Relaxed structures from a DFT study of the reaction C5H7O2* + H2 → Hacac + H* at a full inhibitor layer of acetylacetone (enol) (bound by Hacac → C5H7O2* + ½ H2; 2.7 per nm²) on bare Cu(111)

They can include metastable forms and reference structures, such as a clean host or a free molecule. Learned potentials proposed many of the starting structures, and made any amorphous part.

A slab (C15Cu108H22O6), relaxed in r2SCAN+rVV10 with the first 54 atoms held:
151
Lattice="13.0813 0 0 -6.5407 11.3288 0 0 0 27.5" pbc="T T F"
Cu 2.907 0 6
Cu 7.267 0 6
Cu 11.628 0 6
Cu 0.727 1.259 6
Cu 5.087 1.259 6
Cu 9.448 1.259 6
Cu -1.454 2.518 6
Cu 2.907 2.518 6
Cu 7.267 2.518 6
Cu 0.727 3.776 6
Cu 5.087 3.776 6
Cu 9.448 3.776 6
Cu -1.454 5.035 6
Cu 2.907 5.035 6
Cu 7.267 5.035 6
Cu -3.634 6.294 6
Cu 0.727 6.294 6
Cu 5.087 6.294 6
Cu -1.454 7.553 6
Cu 2.907 7.553 6
Cu 7.267 7.553 6
Cu -3.634 8.811 6
Cu 0.727 8.811 6
Cu 5.087 8.811 6
Cu -5.814 10.07 6
Cu -1.453 10.07 6
Cu 2.907 10.07 6
Cu 1.454 0 8.055
Cu 5.814 0 8.055
Cu 10.174 0 8.055
Cu -0.727 1.259 8.055
Cu 3.634 1.259 8.055
Cu 7.994 1.259 8.055
Cu 1.454 2.518 8.055
Cu 5.814 2.518 8.055
Cu 10.174 2.518 8.055
Cu -0.727 3.776 8.055
Cu 3.634 3.776 8.055
Cu 7.994 3.776 8.055
Cu -2.907 5.035 8.055
Cu 1.454 5.035 8.055
Cu 5.814 5.035 8.055
Cu -0.727 6.294 8.055
Cu 3.634 6.294 8.055
Cu 7.994 6.294 8.055
Cu -2.907 7.553 8.055
Cu 1.454 7.553 8.055
Cu 5.814 7.553 8.055
Cu -5.087 8.811 8.055
Cu -0.727 8.811 8.055
Cu 3.634 8.811 8.055
Cu -2.907 10.07 8.055
Cu 1.454 10.07 8.055
Cu 5.814 10.07 8.055
Cu 10.888 1.242 10.082
Cu 2.165 1.256 10.07
Cu 6.538 1.256 10.11
Cu -0.004 2.516 10.088
Cu 4.349 2.498 10.073
Cu 8.707 2.51 10.123
Cu 2.171 3.782 10.122
Cu 6.539 3.756 10.095
Cu 10.895 3.772 10.127
Cu -0.005 5.031 10.092
Cu 4.346 5.026 10.089
Cu 8.715 5.007 10.1
Cu -2.18 6.269 10.083
Cu 2.172 6.276 10.128
Cu 6.559 6.29 10.116
Cu 0.02 7.536 10.114
Cu 4.34 7.546 10.087
Cu 8.719 7.547 10.136
Cu -2.205 8.817 10.12
Cu 2.162 8.796 10.123
Cu 6.538 8.788 10.1
Cu -4.37 10.046 10.104
Cu -0.028 10.038 10.147
Cu 4.352 10.062 10.084
Cu -2.183 11.308 10.102
Cu 2.163 11.31 10.08
Cu 6.524 11.322 10.076
Cu -1.464 7.548 12.033
Cu 2.854 0.034 12.075
Cu 0.71 1.247 12.127
Cu 9.451 1.197 12.118
Cu 5.053 1.259 12.115
Cu 11.627 2.439 12.111
Cu 2.885 2.491 12.126
Cu 5.054 3.737 12.088
Cu 7.217 5.041 12.119
Cu 5.102 6.286 12.083
Cu 9.449 6.279 12.069
Cu 2.931 7.57 12.139
Cu 5.07 8.815 12.116
Cu 2.913 10.071 12.126
Cu 7.22 10.104 12.088
Cu 0.726 11.318 12.131
Cu 5.075 11.305 12.139
Cu 7.214 2.433 12.19
Cu 0.714 3.728 12.17
Cu 9.477 3.685 12.164
Cu -1.398 4.996 12.195
Cu 2.956 4.964 12.182
Cu 0.699 6.255 12.192
Cu 7.218 7.551 12.216
Cu -3.655 8.821 12.206
Cu 0.725 8.823 12.207
Cu -1.469 10.114 12.23
H 0.018 4.953 13.147
O 7.826 3.751 13.702
O -3.013 5.235 13.71
O 2.548 6.237 13.735
O 8.351 8.026 13.92
O -2.434 9.581 13.983
O 0.618 8.148 14.079
H 3.743 0.937 14.783
H 5.936 8.596 14.908
C -3.031 10.175 14.945
C 7.859 3.911 14.98
C 9.834 5.404 14.961
H 4.804 5.694 14.965
C 2.844 6.493 14.963
C 8.05 8.689 14.977
H -2.325 7.287 15.203
C 1.222 8.356 15.173
H 5.867 3.256 15.318
H 0.927 10.438 15.341
C 4.099 0.132 15.442
H 5.185 0.112 15.354
H 3.564 4.578 15.507
C -4.233 9.709 15.505
H 7.101 2.052 15.63
C 8.775 4.755 15.612
C 3.892 5.62 15.572
H -1.286 5.923 15.575
C 6.739 8.349 15.615
C -2.306 6.304 15.688
C 2.254 7.534 15.672
C 6.861 3.114 15.754
H 6.694 7.27 15.781
C 0.775 9.55 15.966
H -0.298 9.473 16.154
H -4.619 10.244 16.362
H 3.795 0.364 16.463
H 4.111 5.878 16.607
H 6.572 8.88 16.551
H 8.69 4.879 16.683
H -2.55 6.41 16.744
H 2.622 7.734 16.669
H 6.85 3.359 16.815
H 1.313 9.669 16.905

A slab (C15Cu108H22O6), relaxed in r2SCAN+rVV10 with the first 54 atoms held:
151
Lattice="13.0813 0 0 -6.5407 11.3288 0 0 0 27.5" pbc="T T F"
Cu 2.907 0 6
Cu 7.267 0 6
Cu 11.628 0 6
Cu 0.727 1.259 6
Cu 5.087 1.259 6
Cu 9.448 1.259 6
Cu -1.454 2.518 6
Cu 2.907 2.518 6
Cu 7.267 2.518 6
Cu 0.727 3.776 6
Cu 5.087 3.776 6
Cu 9.448 3.776 6
Cu -1.454 5.035 6
Cu 2.907 5.035 6
Cu 7.267 5.035 6
Cu -3.634 6.294 6
Cu 0.727 6.294 6
Cu 5.087 6.294 6
Cu -1.454 7.552 6
Cu 2.907 7.552 6
Cu 7.267 7.552 6
Cu -3.634 8.811 6
Cu 0.727 8.811 6
Cu 5.087 8.811 6
Cu -5.814 10.07 6
Cu -1.454 10.07 6
Cu 2.907 10.07 6
Cu 1.454 0 8.056
Cu 5.814 0 8.056
Cu 10.174 0 8.056
Cu -0.727 1.259 8.056
Cu 3.634 1.259 8.056
Cu 7.994 1.259 8.056
Cu 1.454 2.518 8.056
Cu 5.814 2.518 8.056
Cu 10.174 2.518 8.056
Cu -0.727 3.776 8.056
Cu 3.634 3.776 8.056
Cu 7.994 3.776 8.056
Cu -2.907 5.035 8.056
Cu 1.454 5.035 8.056
Cu 5.814 5.035 8.056
Cu -0.727 6.294 8.056
Cu 3.634 6.294 8.056
Cu 7.994 6.294 8.056
Cu -2.907 7.552 8.056
Cu 1.454 7.552 8.056
Cu 5.814 7.552 8.056
Cu -5.087 8.811 8.056
Cu -0.727 8.811 8.056
Cu 3.634 8.811 8.056
Cu -2.907 10.07 8.056
Cu 1.454 10.07 8.056
Cu 5.814 10.07 8.056
Cu 2.166 1.253 10.068
Cu 6.541 1.256 10.11
Cu 10.901 1.259 10.106
Cu -0.007 2.501 10.061
Cu 4.353 2.501 10.073
Cu 8.709 2.51 10.122
Cu 2.163 3.772 10.117
Cu 6.536 3.758 10.096
Cu 10.886 3.765 10.113
Cu 0.006 5.046 10.136
Cu 4.34 5.026 10.099
Cu 8.712 5.01 10.101
Cu -2.177 6.26 10.096
Cu 2.173 6.278 10.128
Cu 6.554 6.288 10.123
Cu 0.019 7.532 10.116
Cu 4.358 7.543 10.071
Cu 8.718 7.544 10.139
Cu -2.201 8.811 10.128
Cu 2.157 8.807 10.101
Cu 6.537 8.788 10.103
Cu -4.366 10.042 10.103
Cu -0.033 10.041 10.139
Cu 4.35 10.059 10.083
Cu -2.183 11.308 10.1
Cu 2.167 11.313 10.079
Cu 6.523 11.32 10.076
Cu -1.456 7.526 12.044
Cu 2.864 0.024 12.074
Cu 0.724 1.215 12.115
Cu 9.457 1.199 12.115
Cu 5.057 1.258 12.117
Cu 2.897 2.48 12.108
Cu 0.714 3.69 12.137
Cu 5.045 3.748 12.096
Cu 7.203 5.044 12.119
Cu 5.071 6.291 12.114
Cu 9.444 6.272 12.077
Cu 2.963 7.585 12.077
Cu 5.074 8.816 12.126
Cu 2.912 10.069 12.136
Cu 7.222 10.09 12.087
Cu 0.731 11.319 12.132
Cu 5.076 11.304 12.135
Cu 7.206 2.436 12.184
Cu 11.638 2.455 12.168
Cu 9.466 3.697 12.155
Cu -1.389 4.994 12.201
Cu 2.936 4.992 12.178
Cu 0.76 6.308 12.24
Cu 7.213 7.541 12.219
Cu -3.646 8.816 12.206
Cu 0.741 8.842 12.175
Cu -1.462 10.11 12.226
H -0.684 3.677 13.113
O 7.906 3.734 13.678
O -2.983 5.325 13.75
O 1.957 5.465 13.909
O 0.34 7.73 13.901
O 8.343 8.051 13.911
O -2.433 9.597 13.995
H 3.867 0.933 14.735
H 4.46 5.446 14.925
H 5.917 8.716 14.887
C -3.04 10.195 14.949
C 7.881 3.923 14.954
C 9.825 5.459 14.994
C 2.419 5.97 14.987
C 0.929 7.96 15.017
C 8.032 8.72 14.961
H 0.721 10.064 15.027
H 5.88 3.264 15.207
H -2.339 7.337 15.284
C 4.102 0.141 15.461
H 5.189 0.063 15.495
C -4.253 9.74 15.492
H 7.1 2.074 15.609
H 3.425 4.201 15.612
C 8.759 4.785 15.609
C 3.602 5.279 15.592
C 1.905 7.13 15.579
C 6.708 8.395 15.579
C 6.851 3.137 15.696
H -1.327 5.966 15.708
H 6.614 7.311 15.68
C 0.542 9.227 15.713
C -2.348 6.356 15.77
H -0.532 9.208 15.911
H -4.647 10.279 16.343
H 3.705 0.431 16.433
H 2.347 7.449 16.513
H 6.559 8.882 16.542
H 3.845 5.646 16.588
H 1.09 9.385 16.64
H 6.785 3.41 16.748
H 8.636 4.91 16.676
H -2.643 6.459 16.812
